Relaxed crystal structures

ZnGeSb2 (R3m), relaxed in r2SCAN+rVV10:
{"group": "R3m", "cell": {"a": 4.319, "c": 20.955}, "sites": [["Zn", "3a", 0, 0, 0], ["Ge", "3a", 0, 0, 0.5144], ["Sb", "3a", 0, 0, 0.639], ["Sb", "3a", 0, 0, 0.1281]]}

MgSnSb2 (R3m), relaxed in r2SCAN+rVV10:
{"group": "R3m", "cell": {"a": 4.617, "c": 22.279}, "sites": [["Mg", "3a", 0, 0, 0], ["Sn", "3a", 0, 0, 0.518], ["Sb", "3a", 0, 0, 0.6416], ["Sb", "3a", 0, 0, 0.1308]]}

BaMgSb2 (P-6m2), relaxed in r2SCAN+rVV10:
{"group": "P-6m2", "cell": {"a": 4.777, "c": 6.94}, "sites": [["Ba", "1c", "1/3", "2/3", 0], ["Mg", "1f", "2/3", "1/3", 0.5], ["Sb", "2g", 0, 0, 0.2939]]}

CdSnSb2 (P3m1), relaxed in r2SCAN+rVV10:
{"group": "P3m1", "cell": {"a": 4.613, "c": 7.515}, "sites": [["Cd", "1b", "1/3", "2/3", 0], ["Sn", "1c", "2/3", "1/3", 0.5476], ["Sb", "1c", "2/3", "1/3", 0.9173], ["Sb", "1b", "1/3", "2/3", 0.3886]]}

MgCdSb2 (P42/mmc), relaxed in r2SCAN+rVV10:
{"group": "P4_2/mmc", "cell": {"a": 4.988, "c": 11.298}, "sites": [["Mg", "2e", 0, 0, 0.25], ["Cd", "2f", 0.5, 0.5, 0.25], ["Sb", "4i", 0, 0.5, 0.1234]]}

MgCdSb2 (R3m), relaxed in r2SCAN+rVV10:
{"group": "R3m", "cell": {"a": 4.815, "c": 19.349}, "sites": [["Mg", "3a", 0, 0, 0.2224], ["Cd", "3a", 0, 0, 0.7422], ["Sb", "3a", 0, 0, 0.0573], ["Sb", "3a", 0, 0, 0.9088]]}

AgInSb2 (P42/mmc), relaxed in r2SCAN:
{"group": "P4_2/mmc", "cell": {"a": 4.931, "c": 11.604}, "sites": [["Ag", "2e", 0, 0, 0.25], ["In", "2f", 0.5, 0.5, 0.25], ["Sb", "4i", 0, 0.5, 0.1202]]}

MgZnSb2 (P42/mmc), relaxed in r2SCAN+rVV10:
{"group": "P4_2/mmc", "cell": {"a": 4.777, "c": 11.242}, "sites": [["Mg", "2e", 0, 0, 0.25], ["Zn", "2f", 0.5, 0.5, 0.25], ["Sb", "4i", 0, 0.5, 0.1238]]}

BaCdSb2 (P42/mmc), relaxed in r2SCAN:
{"group": "P4_2/mmc", "cell": {"a": 4.802, "c": 12.08}, "sites": [["Ba", "2d", 0, 0.5, 0.5], ["Cd", "2f", 0.5, 0.5, 0.25], ["Sb", "4i", 0, 0.5, 0.1196]]}

MgZnSb2 (P4/nmm), relaxed in r2SCAN+rVV10:
{"group": "P4/nmm", "origin": 2, "cell": {"a": 4.83, "c": 11.058}, "sites": [["Mg", "2a", 0.75, 0.25, 0], ["Zn", "2b", 0.75, 0.25, 0.5], ["Sb", "2c", 0.25, 0.25, 0.1332], ["Sb", "2c", 0.25, 0.25, 0.3846]]}

BeZnSb2 (P42/mmc), relaxed in r2SCAN+rVV10:
{"group": "P4_2/mmc", "cell": {"a": 4.374, "c": 11.192}, "sites": [["Be", "2e", 0, 0, 0.25], ["Zn", "2f", 0.5, 0.5, 0.25], ["Sb", "4i", 0, 0.5, 0.1251]]}
